Relaxed structures from a DFT study of Mg on W's site at the 1/2⟨111⟩ edge dislocation in W (Im-3m)

They can include metastable forms and reference structures, such as a clean host or a free molecule. Learned potentials proposed many of the starting structures, and made any amorphous part.

The defect in the dipole's cell (MgW608), relaxed in PBEsol with the first 431 atoms held:
609
Lattice="39.8148 0 0 0.4843 31.2347 -2.5757 0 0 7.7272" pbc="T T T"
W 19.298 15.622 -1.289
W 0.711 15.689 -1.291
W 3.355 15.82 -1.294
W 16.659 15.759 -1.286
W 6.01 15.929 -1.294
W 14.012 15.882 -1.284
W 8.679 15.984 -1.291
W 11.351 15.967 -1.287
W 0.592 20.234 -1.29
W 3.272 20.339 -1.292
W 16.762 20.297 -1.286
W 5.967 20.417 -1.292
W 11.377 20.444 -1.288
W 14.076 20.389 -1.286
W 8.672 20.455 -1.29
W 0.388 24.712 -1.285
W 3.152 24.807 -1.289
W 16.925 24.777 -1.291
W 5.909 24.88 -1.291
W 8.663 24.918 -1.29
W 11.415 24.911 -1.289
W 14.168 24.861 -1.289
W 40.011 29.091 -1.287
W 3.028 29.21 -1.289
W 17.08 29.177 -1.29
W 5.849 29.31 -1.29
W 14.257 29.289 -1.29
W 8.653 29.368 -1.291
W 11.45 29.361 -1.29
W 5.374 9.097 -0.057
W 7.901 9.272 -0.063
W 0.574 0.068 -0.001
W 17.627 0.074 -0.002
W 3.426 0.197 -0.001
W 14.772 0.211 -0.003
W 6.273 0.311 -0.003
W 11.928 0.324 0
W 9.102 0.365 -0.002
W 26.237 4.12 -0.001
W 29.012 4.095 0
W 31.789 4.123 0.001
W 23.455 4.192 0
W 34.573 4.195 0
W 20.657 4.295 0.002
W 37.372 4.295 -0.003
W 0.37 4.408 -0.006
W 17.84 4.415 0.005
W 3.21 4.536 -0.01
W 14.991 4.553 0.006
W 6.105 4.687 -0.01
W 12.079 4.715 -0.001
W 9.093 4.819 0
W 23.569 8.638 -0.002
W 26.292 8.576 -0.002
W 29.019 8.553 -0.001
W 31.748 8.574 0.001
W 34.474 8.634 0.002
W 20.855 8.729 0.001
W 37.193 8.722 -0.002
W 18.154 8.838 0.008
W 39.901 8.827 -0.008
W 2.76 8.949 -0.023
W 15.489 8.968 0.026
W 10.375 9.293 0.041
W 29.024 13.022 -0.001
W 31.713 13.048 0.002
W 23.664 13.137 -0.005
W 26.338 13.055 -0.004
W 34.39 13.124 0.003
W 37.052 13.234 0.002
W 21.007 13.252 -0.003
W 18.364 13.384 -0.001
W 39.701 13.363 0
W 2.523 13.502 -0.004
W 15.731 13.528 0.002
W 5.157 13.643 -0.005
W 7.801 13.742 -0.004
W 13.098 13.666 0.002
W 10.452 13.753 0
W 18.472 17.949 0.001
W 39.592 17.923 -0.003
W 2.43 18.047 -0.005
W 5.097 18.148 -0.005
W 15.82 18.071 0.002
W 7.779 18.21 -0.003
W 10.468 18.217 0
W 13.151 18.166 0.002
W 39.41 22.452 0.003
W 2.308 22.552 -0.002
W 5.031 22.632 -0.004
W 15.933 22.578 -0.001
W 7.758 22.681 -0.003
W 10.486 22.687 -0.001
W 13.212 22.651 0
W 39.164 26.873 0.003
W 2.158 26.983 0
W 16.072 27.02 -0.002
W 4.952 27.076 -0.002
W 7.733 27.134 -0.003
W 10.508 27.145 -0.002
W 13.285 27.104 -0.001
W 38.972 31.217 -0.001
W 12.895 9.13 0.063
W 7.845 6.914 1.249
W 36.509 2.071 1.286
W 19.623 2.152 1.289
W 39.346 2.193 1.285
W 2.385 2.325 1.284
W 16.77 2.29 1.288
W 13.895 2.44 1.286
W 5.261 2.468 1.286
W 8.141 2.579 1.282
W 11.014 2.568 1.288
W 28.098 6.325 1.287
W 30.85 6.332 1.288
W 22.591 6.436 1.289
W 25.346 6.362 1.287
W 33.605 6.383 1.288
W 19.829 6.534 1.292
W 36.365 6.465 1.286
W 17.058 6.646 1.3
W 39.13 6.564 1.281
W 2.091 6.674 1.271
W 4.908 6.789 1.259
W 14.248 6.765 1.31
W 11.331 6.902 1.325
W 25.418 10.831 1.284
W 28.12 10.79 1.286
W 30.826 10.796 1.288
W 33.528 10.847 1.29
W 22.728 10.913 1.284
W 36.219 10.936 1.29
W 20.054 11.022 1.287
W 38.894 11.047 1.287
W 17.401 11.149 1.293
W 1.731 11.175 1.279
W 4.355 11.326 1.27
W 14.775 11.3 1.302
W 6.958 11.479 1.267
W 9.565 11.543 1.288
W 12.173 11.461 1.306
W 36.124 15.464 1.291
W 20.178 15.576 1.285
W 38.766 15.598 1.287
W 1.592 15.734 1.284
W 17.539 15.714 1.289
W 14.896 15.844 1.292
W 4.239 15.86 1.281
W 12.24 15.945 1.29
W 6.899 15.955 1.283
W 9.57 15.986 1.287
W 38.631 20.154 1.289
W 1.483 20.271 1.284
W 17.653 20.261 1.288
W 4.169 20.369 1.283
W 6.868 20.435 1.285
W 12.278 20.431 1.289
W 14.973 20.361 1.29
W 9.574 20.457 1.287
W 1.309 24.746 1.289
W 4.072 24.835 1.286
W 15.086 24.836 1.286
W 6.828 24.898 1.285
W 9.58 24.921 1.286
W 12.332 24.899 1.287
W 1.141 29.131 1.288
W 18.025 29.135 1.285
W 3.97 29.246 1.286
W 6.786 29.336 1.285
W 12.383 29.343 1.285
W 15.196 29.255 1.286
W 9.586 29.374 1.285
W 3.644 8.994 2.544
W 6.228 9.16 2.504
W 8.746 9.3 2.54
W 18.579 0.028 2.575
W 1.525 0.112 2.575
W 4.377 0.238 2.574
W 15.724 0.166 2.573
W 7.218 0.338 2.571
W 12.874 0.291 2.574
W 10.042 0.362 2.574
W 27.163 4.106 2.575
W 29.937 4.099 2.576
W 32.716 4.143 2.576
W 24.384 4.164 2.575
W 35.505 4.226 2.575
W 21.591 4.258 2.577
W 38.308 4.331 2.572
W 1.313 4.449 2.568
W 18.781 4.373 2.579
W 15.946 4.505 2.583
W 4.167 4.583 2.566
W 7.089 4.737 2.574
W 13.058 4.661 2.581
W 10.076 4.81 2.566
W 24.476 8.614 2.573
W 27.2 8.563 2.574
W 29.928 8.555 2.576
W 32.656 8.59 2.577
W 21.758 8.696 2.575
W 35.381 8.661 2.577
W 19.052 8.8 2.581
W 38.098 8.755 2.572
W 0.982 8.865 2.564
W 16.375 8.921 2.593
W 13.754 9.07 2.625
W 11.222 9.255 2.642
W 27.232 13.038 2.573
W 29.921 13.024 2.576
W 24.554 13.105 2.571
W 32.607 13.068 2.578
W 21.891 13.211 2.572
W 35.28 13.158 2.579
W 19.244 13.339 2.574
W 37.936 13.276 2.577
W 0.766 13.408 2.574
W 16.608 13.479 2.577
W 3.401 13.55 2.571
W 13.976 13.623 2.578
W 6.037 13.683 2.571
W 11.336 13.732 2.577
W 8.685 13.758 2.573
W 37.831 17.834 2.575
W 19.353 17.905 2.576
W 0.66 17.966 2.572
W 16.705 18.033 2.577
W 3.317 18.084 2.57
W 14.043 18.138 2.578
W 5.99 18.174 2.571
W 8.675 18.219 2.573
W 11.364 18.205 2.576
W 0.498 22.487 2.577
W 16.838 22.548 2.574
W 3.215 22.581 2.572
W 14.12 22.63 2.576
W 5.939 22.653 2.572
W 8.667 22.688 2.573
W 11.395 22.68 2.575
W 40.102 26.911 2.577
W 3.09 27.016 2.574
W 17.005 26.986 2.572
W 5.88 27.1 2.573
W 8.658 27.144 2.573
W 11.433 27.137 2.574
W 14.212 27.08 2.574
W 37.07 31.13 2.574
W 20.015 31.216 2.575
W 3.022 6.712 3.841
W 5.87 6.835 3.829
W 5.223 11.382 3.842
W 7.826 11.514 3.846
W 34.625 1.996 3.863
W 20.57 2.109 3.864
W 37.454 2.111 3.861
W 0.48 2.236 3.86
W 17.724 2.243 3.864
W 3.342 2.372 3.86
W 14.856 2.39 3.862
W 6.223 2.512 3.862
W 11.973 2.532 3.86
W 9.099 2.584 3.859
W 26.263 6.345 3.862
W 29.015 6.322 3.863
W 31.768 6.345 3.864
W 23.51 6.408 3.863
W 34.524 6.407 3.863
W 20.75 6.499 3.866
W 37.286 6.497 3.86
W 0.238 6.599 3.854
W 17.984 6.607 3.872
W 15.193 6.724 3.884
W 8.96 6.919 3.85
W 12.319 6.864 3.899
W 26.318 10.813 3.861
W 29.022 10.786 3.862
W 31.728 10.808 3.864
W 23.624 10.882 3.859
W 34.427 10.874 3.866
W 20.943 10.983 3.861
W 37.113 10.971 3.865
W 18.283 11.105 3.866
W 39.78 11.088 3.86
W 2.609 11.222 3.852
W 15.648 11.246 3.874
W 13.041 11.413 3.883
W 10.437 11.53 3.874
W 21.058 15.53 3.86
W 37.005 15.508 3.865
W 39.646 15.643 3.862
W 18.419 15.668 3.863
W 2.473 15.778 3.858
W 15.778 15.802 3.867
W 5.124 15.897 3.857
W 13.127 15.916 3.867
W 7.788 15.974 3.86
W 10.46 15.981 3.864
W 39.518 20.195 3.863
W 2.377 20.306 3.859
W 15.868 20.331 3.865
W 5.068 20.395 3.859
W 7.77 20.447 3.861
W 13.178 20.412 3.865
W 10.476 20.453 3.863
W 2.231 24.778 3.863
W 16.005 24.808 3.861
W 4.99 24.859 3.861
W 7.746 24.911 3.861
W 10.498 24.919 3.862
W 13.25 24.882 3.862
W 39.063 29.049 3.864
W 2.086 29.171 3.863
W 16.137 29.217 3.861
W 4.91 29.28 3.861
W 13.319 29.319 3.861
W 7.72 29.356 3.861
W 10.518 29.371 3.861
W 16.676 0.12 5.149
W 5.325 0.277 5.149
W 13.822 0.253 5.149
W 8.161 0.356 5.148
W 36.438 4.259 5.149
W 39.246 4.369 5.146
W 2.259 4.491 5.142
W 5.133 4.634 5.141
W 11.078 4.768 5.137
W 25.384 8.593 5.149
W 39.001 8.79 5.146
W 1.873 8.905 5.135
W 4.513 9.043 5.108
W 7.064 9.223 5.073
W 28.128 13.027 5.149
W 25.445 13.078 5.147
W 22.777 13.173 5.147
W 20.125 13.295 5.148
W 1.645 13.455 5.149
W 4.278 13.598 5.146
W 6.918 13.717 5.147
W 38.711 17.879 5.149
W 1.544 18.008 5.147
W 4.206 18.118 5.146
W 6.884 18.195 5.147
W 4.122 22.608 5.147
W 6.848 22.669 5.148
W 6.806 27.119 5.148
W 9.583 27.148 5.149
W 15.141 27.052 5.149
W 39.438 0.025 5.15
W 2.475 0.155 5.151
W 10.984 0.347 5.151
W 25.311 4.14 5.151
W 28.088 4.098 5.151
W 30.863 4.108 5.152
W 22.524 4.224 5.152
W 33.644 4.167 5.151
W 19.72 4.334 5.154
W 16.896 4.459 5.158
W 14.028 4.606 5.156
W 8.095 4.783 5.159
W 28.11 8.556 5.15
W 30.838 8.562 5.152
W 33.565 8.611 5.153
W 22.663 8.666 5.15
W 36.287 8.69 5.151
W 19.952 8.763 5.154
W 17.263 8.878 5.163
W 14.616 9.017 5.187
W 12.057 9.2 5.225
W 9.556 9.3 5.156
W 30.817 13.033 5.152
W 33.499 13.094 5.154
W 36.167 13.195 5.154
W 38.819 13.319 5.152
W 17.486 13.431 5.151
W 14.854 13.577 5.154
W 12.218 13.703 5.154
W 9.568 13.762 5.15
W 17.589 17.992 5.153
W 14.932 18.106 5.154
W 9.572 18.221 5.15
W 12.259 18.189 5.153
W 1.403 22.52 5.151
W 15.027 22.606 5.151
W 9.577 22.69 5.15
W 12.304 22.668 5.151
W 1.223 26.947 5.152
W 4.022 27.047 5.15
W 12.358 27.123 5.15
W 38.021 31.173 5.15
W 35.567 2.032 6.438
W 21.515 2.067 6.44
W 18.675 2.197 6.44
W 38.399 2.151 6.436
W 1.431 2.28 6.436
W 15.814 2.339 6.439
W 4.301 2.42 6.437
W 12.933 2.49 6.436
W 7.182 2.55 6.436
W 10.057 2.582 6.439
W 27.181 6.332 6.438
W 29.933 6.325 6.439
W 24.428 6.383 6.439
W 32.686 6.362 6.44
W 35.444 6.435 6.438
W 21.671 6.467 6.441
W 38.208 6.53 6.435
W 1.163 6.636 6.426
W 18.907 6.569 6.446
W 3.961 6.749 6.413
W 6.849 6.882 6.393
W 27.219 10.799 6.437
W 29.924 10.788 6.439
W 32.629 10.825 6.441
W 21.835 10.947 6.436
W 24.52 10.855 6.435
W 35.324 10.903 6.442
W 38.005 11.008 6.439
W 0.849 11.131 6.433
W 19.167 11.063 6.44
W 16.523 11.196 6.447
W 3.483 11.273 6.424
W 6.089 11.435 6.417
W 8.694 11.537 6.429
W 35.241 15.422 6.443
W 21.938 15.485 6.435
W 37.886 15.553 6.44
W 16.128 6.685 6.456
W 13.293 6.811 6.466
W 10.273 6.922 6.451
W 13.906 11.357 6.457
W 11.304 11.501 6.455
W 27.278 19.731 -1.308
W 29.895 19.707 -1.273
W 32.498 19.817 -1.267
W 24.677 19.873 -1.31
W 22.065 20.041 -1.3
W 35.108 19.973 -1.275
W 37.745 20.111 -1.284
W 19.425 20.18 -1.291
Mg 28.516 24.324 -1.275
W 25.277 24.415 -1.318
W 34.65 24.495 -1.262
W 22.468 24.557 -1.307
W 37.439 24.604 -1.278
W 19.686 24.675 -1.296
W 25.662 28.749 -1.297
W 28.549 28.661 -1.287
W 31.437 28.708 -1.276
W 34.31 28.835 -1.283
W 22.785 28.901 -1.291
W 19.922 29.046 -1.29
W 37.171 28.966 -1.285
W 31.82 24.371 -1.246
W 26.514 22.032 -0.073
W 26.376 17.532 -0.004
W 29.026 17.478 -0.001
W 31.678 17.529 0.003
W 34.316 17.648 0.004
W 23.739 17.661 -0.005
W 21.108 17.809 -0.002
W 36.95 17.788 0.001
W 29.013 21.923 0.006
W 23.961 22.213 -0.037
W 34.074 22.202 0.037
W 36.721 22.336 0.013
W 21.325 22.363 -0.014
W 18.641 22.481 -0.005
W 27.505 26.519 0.044
W 30.539 26.462 -0.002
W 24.566 26.631 -0.01
W 33.493 26.626 0.015
W 21.701 26.783 -0.008
W 36.347 26.755 0.009
W 18.875 26.911 -0.004
W 27.614 30.889 -0.002
W 30.438 30.888 0.003
W 24.779 30.983 0.001
W 33.278 30.973 0.001
W 21.922 31.122 0.001
W 36.125 31.091 -0.001
W 31.509 22.045 0.069
W 26.273 24.379 1.243
W 25.277 1.922 1.288
W 28.077 1.871 1.289
W 30.875 1.889 1.289
W 22.461 2.024 1.288
W 33.685 1.965 1.289
W 25.469 15.325 1.281
W 28.136 15.261 1.286
W 30.809 15.27 1.291
W 33.472 15.348 1.293
W 22.817 15.439 1.282
W 28.154 19.702 1.278
W 30.763 19.734 1.304
W 25.547 19.821 1.264
W 33.365 19.872 1.308
W 22.94 19.99 1.274
W 35.985 20.021 1.298
W 20.309 20.137 1.282
W 32.767 24.419 1.327
W 23.399 24.515 1.27
W 35.587 24.53 1.307
W 20.61 24.637 1.275
W 38.361 24.641 1.296
W 17.845 24.745 1.284
W 26.629 28.695 1.285
W 29.516 28.654 1.3
W 32.386 28.741 1.291
W 23.743 28.849 1.285
W 35.267 28.879 1.292
W 20.873 29 1.285
W 38.119 29.008 1.29
W 29.833 24.27 1.374
W 27.35 21.964 2.499
W 24.825 22.163 2.526
W 27.257 17.504 2.572
W 29.91 17.485 2.577
W 24.615 17.613 2.57
W 32.558 17.565 2.579
W 35.194 17.696 2.579
W 21.985 17.761 2.572
W 29.833 21.931 2.636
W 32.35 22.101 2.633
W 22.211 22.318 2.556
W 34.949 22.251 2.602
W 19.54 22.443 2.568
W 37.613 22.375 2.586
W 28.544 26.395 2.578
W 31.557 26.523 2.581
W 25.537 26.568 2.575
W 22.65 26.737 2.568
W 34.451 26.671 2.588
W 37.29 26.794 2.583
W 19.815 26.87 2.57
W 28.555 30.871 2.577
W 31.385 30.915 2.577
W 25.722 30.951 2.576
W 34.225 31.01 2.575
W 22.874 31.074 2.577
W 26.41 19.771 3.843
W 23.81 19.934 3.844
W 27.245 24.289 3.786
W 24.34 24.471 3.834
W 26.213 1.899 3.864
W 29.008 1.869 3.864
W 31.809 1.909 3.865
W 23.4 1.988 3.863
W 26.356 15.295 3.858
W 29.026 15.256 3.863
W 31.697 15.291 3.868
W 23.699 15.397 3.856
W 34.357 15.385 3.868
W 29.019 19.694 3.868
W 31.629 19.771 3.885
W 34.234 19.924 3.879
W 21.187 20.091 3.855
W 36.863 20.067 3.87
W 18.54 20.221 3.863
W 30.816 24.345 3.92
W 33.714 24.457 3.889
W 21.534 24.596 3.85
W 36.514 24.568 3.88
W 18.766 24.711 3.857
W 39.283 24.676 3.868
W 27.584 28.668 3.855
W 30.469 28.664 3.87
W 24.711 28.791 3.862
W 33.352 28.789 3.868
W 36.219 28.923 3.868
W 21.826 28.952 3.861
W 18.973 29.091 3.861
W 28.141 17.485 5.15
W 25.494 17.568 5.146
W 22.861 17.71 5.147
W 28.176 21.934 5.12
W 25.672 22.102 5.086
W 23.091 22.267 5.122
W 20.433 22.406 5.142
W 17.74 22.515 5.148
W 29.58 26.495 5.115
W 23.605 26.688 5.141
W 20.756 26.827 5.145
W 17.939 26.95 5.148
W 26.671 30.913 5.15
W 30.794 17.502 5.153
W 33.437 17.605 5.155
W 36.071 17.741 5.153
W 20.23 17.857 5.151
W 30.669 21.983 5.217
W 33.209 22.151 5.197
W 35.831 22.295 5.17
W 38.51 22.413 5.158
W 26.55 26.493 5.158
W 32.53 26.577 5.167
W 35.401 26.713 5.163
W 38.23 26.834 5.157
W 29.496 30.875 5.155
W 32.326 30.936 5.152
W 23.824 31.029 5.152
W 35.175 31.051 5.151
W 20.969 31.168 5.152
W 27.147 1.88 6.44
W 29.941 1.877 6.44
W 32.748 1.936 6.441
W 24.341 1.951 6.439
W 27.245 15.273 6.435
W 29.918 15.258 6.441
W 32.586 15.316 6.444
W 24.583 15.358 6.433
